Relaxed crystal structures

MgGa3 (Pm-3m), relaxed in PBE:
{"group": "Pm-3m", "cell": {"a": 4.218}, "sites": [["Mg", "1a", 0, 0, 0], ["Ga", "3c", 0, 0.5, 0.5]]}

MgMo2CH4 (R-3m), relaxed in r2SCAN:
{"group": "R-3m", "cell": {"a": 3.232, "c": 22.224}, "sites": [["C", "3a", 0, 0, 0], ["Mg", "3b", 0, 0, 0.5], ["Mo", "6c", 0, 0, 0.2849], ["H", "6c", 0, 0, 0.4136], ["H", "6c", 0, 0, 0.2014]]}

MgMo2CH4 (P-3m1), relaxed in r2SCAN:
{"group": "P-3m1", "cell": {"a": 3.025, "c": 8.221}, "sites": [["C", "1a", 0, 0, 0], ["Mg", "1b", 0, 0, 0.5], ["Mo", "2d", "1/3", "2/3", 0.1598], ["H", "2c", 0, 0, 0.2616], ["H", "2d", "1/3", "2/3", 0.395]]}

MgNb2MoH4 (P4/mmm), relaxed in r2SCAN:
{"group": "P4/mmm", "cell": {"a": 3.21, "c": 8.033}, "sites": [["Mg", "1a", 0, 0, 0], ["Mo", "1b", 0, 0, 0.5], ["Nb", "2h", 0.5, 0.5, 0.3038], ["H", "4i", 0, 0.5, 0.1525]]}

MgZr2RuH4 (P4/mmm), relaxed in PBEsol:
{"group": "P4/mmm", "cell": {"a": 3.202, "c": 8.359}, "sites": [["Mg", "1a", 0, 0, 0], ["Ru", "1b", 0, 0, 0.5], ["Zr", "2h", 0.5, 0.5, 0.3028], ["H", "4i", 0, 0.5, 0.1468]]}

MgTi2RuH4 (P4/mmm), relaxed in PBEsol:
{"group": "P4/mmm", "cell": {"a": 3.036, "c": 7.934}, "sites": [["Mg", "1a", 0, 0, 0], ["Ru", "1b", 0, 0, 0.5], ["Ti", "2h", 0.5, 0.5, 0.3046], ["H", "4i", 0, 0.5, 0.1593]]}

MgPb2H (P4/nmm), relaxed in r2SCAN:
{"group": "P4/nmm", "origin": 2, "cell": {"a": 3.442, "c": 14.4}, "sites": [["H", "2a", 0.75, 0.25, 0], ["Mg", "2c", 0.25, 0.25, 0.0774], ["Pb", "2c", 0.25, 0.25, 0.768], ["Pb", "2c", 0.25, 0.25, 0.4101]]}

MgPb2H (P-3m1), relaxed in r2SCAN:
{"group": "P-3m1", "cell": {"a": 3.491, "c": 16.257}, "sites": [["Mg", "2d", "1/3", "2/3", 0.0783], ["H", "2d", "1/3", "2/3", 0.9544], ["Pb", "2c", 0, 0, 0.2328], ["Pb", "2d", "1/3", "2/3", 0.5907]]}

CaMgPb4H2 (P4mm), relaxed in r2SCAN:
{"group": "P4mm", "cell": {"a": 3.727, "c": 12.962}, "sites": [["H", "2c", 0.5, 0, 0], ["Ca", "1b", 0.5, 0.5, 0.097], ["Pb", "1a", 0, 0, 0.2681], ["Pb", "1b", 0.5, 0.5, 0.4221], ["Pb", "1a", 0, 0, 0.6108], ["Pb", "1b", 0.5, 0.5, 0.7676], ["Mg", "1a", 0, 0, 0.9271]]}

Mg2NbRhH4 (P4/mmm), relaxed in PBEsol:
{"group": "P4/mmm", "cell": {"a": 3.067, "c": 8.359}, "sites": [["Nb", "1a", 0, 0, 0], ["Rh", "1b", 0, 0, 0.5], ["Mg", "2h", 0.5, 0.5, 0.3117], ["H", "4i", 0, 0.5, 0.1395]]}

MgTlBiH (P4/nmm), relaxed in r2SCAN:
{"group": "P4/nmm", "origin": 2, "cell": {"a": 3.475, "c": 14.365}, "sites": [["H", "2a", 0.75, 0.25, 0], ["Mg", "2c", 0.25, 0.25, 0.0759], ["Bi", "2c", 0.25, 0.25, 0.7768], ["Tl", "2c", 0.25, 0.25, 0.4005]]}

MgTlBiH (P4/nmm), relaxed in PBEsol:
{"group": "P4/nmm", "origin": 2, "cell": {"a": 3.465, "c": 13.883}, "sites": [["H", "2a", 0.75, 0.25, 0], ["Mg", "2c", 0.25, 0.25, 0.0778], ["Bi", "2c", 0.25, 0.25, 0.7706], ["Tl", "2c", 0.25, 0.25, 0.4063]]}

MgInBiH (P4/nmm), relaxed in r2SCAN:
{"group": "P4/nmm", "origin": 2, "cell": {"a": 3.543, "c": 12.992}, "sites": [["H", "2a", 0.75, 0.25, 0], ["Mg", "2c", 0.25, 0.25, 0.082], ["Bi", "2c", 0.25, 0.25, 0.7576], ["In", "2c", 0.25, 0.25, 0.4185]]}
